Relaxed structures: P4/mmm MnAl(201) on Im-3m W(110)

1 cell of MnAl(201) on 3 of W(110), with [010] along [1-1-1]; the film is strained by +2.2% and −2.0% in the plane and −0.1% along its normal. The learned potential PET-MAD placed the film on the substrate, for up to three pairs of terminations. DFT then relaxed up to 6 Å on each side of the interface, with the rest of the substrate held and the rest of the film rigid, and the same atoms of each slab alone.

The interface (9 Al, 9 Mn and 18 W atoms), relaxed in r2SCAN+rVV10:
36
Lattice="2.7356 0 0 0 7.7376 0 0 0 38.4" pbc="T T F"
W 0.913 1.292 7.332
W 0.001 3.872 7.332
W 1.825 6.451 7.332
W 0.001 0.001 9.483
W 1.825 2.58 9.483
W 0.913 5.16 9.483
W 0.912 1.29 11.711
W 0 3.869 11.711
W 1.824 6.448 11.711
W 0.001 0.007 13.946
W 1.822 2.578 13.945
W 0.915 5.158 13.939
W 0.91 1.297 16.198
W 2.735 3.86 16.18
W 1.834 6.462 16.152
W 0.937 5.18 18.327
W 2.73 0.011 18.411
W 1.809 2.56 18.462
Mn 0.182 4.033 20.338
Al 1.776 6.396 20.576
Mn 0.561 1.12 20.784
Al 1.727 3.02 22.181
Mn 0.43 5.313 22.66
Al 1.802 7.62 23.075
Mn 0.407 1.911 24.032
Al 1.793 4.138 24.631
Mn 0.429 6.388 25.161
Al 1.793 0.763 25.908
Mn 0.426 2.959 26.555
Al 1.793 5.156 27.203
Mn 0.426 7.353 27.851
Al 1.793 1.813 28.499
Mn 0.426 4.01 29.146
Al 1.793 6.207 29.794
Mn 0.426 0.666 30.442
Al 1.793 2.863 31.09

The strained slab of P4/mmm MnAl(201) alone (9 Al and 9 Mn atoms), relaxed in r2SCAN+rVV10:
18
Lattice="2.7356 0 0 0 7.7376 0 0 0 25.6" pbc="T T F"
Mn 0.032 4.227 7.298
Al 1.399 6.457 7.839
Mn 0.032 0.959 8.432
Al 1.399 3.091 9.249
Mn 0.032 5.287 9.918
Al 1.4 7.477 10.462
Mn 0.032 1.906 11.169
Al 1.399 4.093 11.841
Mn 0.032 6.316 12.452
Al 1.399 0.725 13.124
Mn 0.032 2.922 13.772
Al 1.399 5.119 14.419
Mn 0.032 7.316 15.067
Al 1.399 1.776 15.715
Mn 0.032 3.973 16.363
Al 1.399 6.17 17.011
Mn 0.032 0.629 17.658
Al 1.399 2.826 18.306

The interface (9 Al, 9 Mn and 18 W atoms), relaxed in r2SCAN+rVV10:
36
Lattice="2.7356 0 0 0 7.7376 0 0 0 38.4" pbc="T T F"
W 0.913 1.292 7.279
W 0.001 3.872 7.279
W 1.825 6.451 7.279
W 0.001 0.001 9.43
W 1.825 2.58 9.43
W 0.913 5.16 9.43
W 0.912 1.29 11.658
W 0 3.869 11.658
W 1.824 6.448 11.658
W 1.823 2.583 13.887
W 0.912 5.155 13.895
W 2.733 7.734 13.887
W 0.914 1.299 16.106
W 2.733 3.874 16.147
W 1.822 6.434 16.126
W 0.042 0.037 18.271
W 1.816 2.564 18.349
W 0.864 5.115 18.398
Al 2.012 6.552 20.356
Mn 0.805 1.304 20.549
Al 2.227 3.72 20.814
Mn 0.76 5.531 22.216
Al 2.161 0.109 22.659
Mn 0.799 2.412 23.096
Al 2.153 4.458 24.065
Mn 0.795 6.691 24.644
Al 2.161 1.177 25.178
Mn 0.793 3.286 25.922
Al 2.161 5.483 26.57
Mn 0.793 7.68 27.217
Al 2.161 2.139 27.865
Mn 0.793 4.336 28.513
Al 2.161 6.533 29.161
Mn 0.793 0.993 29.808
Al 2.161 3.19 30.456
Mn 0.793 5.386 31.104

The strained slab of P4/mmm MnAl(201) alone (9 Al and 9 Mn atoms), relaxed in r2SCAN+rVV10:
18
Lattice="2.7356 0 0 0 7.7376 0 0 0 25.6" pbc="T T F"
Al 2.04 6.543 7.329
Mn 0.672 1.022 7.894
Al 2.04 3.311 8.472
Mn 0.672 5.411 9.218
Al 2.04 7.575 9.886
Mn 0.672 2.053 10.514
Al 2.04 4.245 11.16
Mn 0.672 6.419 11.843
Al 2.04 0.869 12.455
Mn 0.672 3.037 13.124
Al 2.04 5.234 13.772
Mn 0.672 7.431 14.419
Al 2.04 1.891 15.067
Mn 0.672 4.088 15.715
Al 2.04 6.285 16.363
Mn 0.672 0.744 17.011
Al 2.04 2.941 17.658
Mn 0.672 5.138 18.306
